Relaxed structures: P63/mmc Mg(0001) on Im-3m W(110)

5 cells of Mg(0001) on 6 of W(110), with [1-100] along [1-1-1]; the film is strained by +0.5% and −1.5% in the plane and +0.3% along its normal. The learned potential PET-MAD placed the film on the substrate, for up to three pairs of terminations. DFT then relaxed up to 6 Å on each side of the interface, with the rest of the substrate held and the rest of the film rigid, and the same atoms of each slab alone.

The interface (Mg25W36), relaxed in r2SCAN+rVV10:
61
Lattice="5.4713 0 0 -2.7356 7.7376 0 0 0 38.4" pbc="T T F"
W 0.913 1.292 7.261
W 3.648 1.292 7.261
W 0.001 3.872 7.261
W 2.736 3.872 7.261
W -0.911 6.451 7.261
W 1.825 6.451 7.261
W 0.001 0.001 9.412
W 2.737 0.001 9.412
W -0.911 2.58 9.412
W 1.825 2.58 9.412
W -1.823 5.16 9.412
W 0.913 5.16 9.412
W 0.912 1.29 11.64
W 3.648 1.29 11.64
W 0 3.869 11.64
W 2.736 3.869 11.64
W -0.912 6.448 11.64
W 1.824 6.448 11.64
W 1.824 2.582 13.869
W 4.558 2.581 13.873
W 0.911 5.158 13.874
W 3.647 5.158 13.871
W -0.001 7.736 13.87
W 2.735 7.736 13.871
W 0.909 1.29 16.098
W 3.642 1.29 16.099
W -0.004 3.875 16.11
W 2.723 3.875 16.109
W -0.903 6.44 16.108
W 1.828 6.442 16.11
W 0.067 0.049 18.264
W 1.768 2.573 18.32
W 4.473 2.564 18.278
W -1.82 5.176 18.318
W 0.042 7.711 18.301
W 0.917 5.14 18.37
Mg 2.625 4.116 20.72
Mg 2.685 1.269 20.795
Mg 0.002 2.937 20.793
Mg -0.559 6.042 20.765
Mg 2.126 6.974 20.791
Mg 0.675 1.189 23.309
Mg 3.461 2.776 23.41
Mg 0.73 4.371 23.365
Mg -2.056 5.833 23.434
Mg 0.643 7.418 23.437
Mg 2.484 1.201 25.99
Mg -0.252 2.748 25.99
Mg 2.483 4.296 25.99
Mg -0.252 5.843 25.99
Mg 2.483 7.391 25.99
Mg 0.686 1.196 28.592
Mg 3.421 2.744 28.592
Mg 0.686 4.291 28.592
Mg -2.05 5.839 28.592
Mg 0.686 7.386 28.592
Mg 2.484 1.201 31.214
Mg -0.252 2.749 31.214
Mg 2.484 4.296 31.214
Mg -0.252 5.844 31.214
Mg 2.484 7.391 31.214

The strained slab of P63/mmc Mg(0001) alone (Mg25), relaxed in r2SCAN+rVV10:
25
Lattice="5.4713 0 0 -2.7356 7.7376 0 0 0 24" pbc="T T F"
Mg 2.462 1.225 6.669
Mg -0.274 2.772 6.67
Mg 2.462 4.32 6.67
Mg -0.274 5.867 6.67
Mg 2.462 7.415 6.67
Mg 0.668 1.223 9.369
Mg 3.403 2.77 9.369
Mg 0.668 4.318 9.37
Mg -2.068 5.866 9.369
Mg 0.668 7.413 9.369
Mg 2.462 1.213 11.998
Mg -0.274 2.76 11.998
Mg 2.462 4.308 11.998
Mg -0.274 5.855 11.998
Mg 2.462 7.403 11.998
Mg 0.664 1.208 14.6
Mg 3.399 2.756 14.6
Mg 0.664 4.303 14.6
Mg 3.4 5.851 14.6
Mg 0.664 7.398 14.6
Mg 2.462 1.213 17.222
Mg -0.273 2.761 17.222
Mg 2.462 4.308 17.222
Mg -0.273 5.856 17.222
Mg 2.462 7.403 17.222
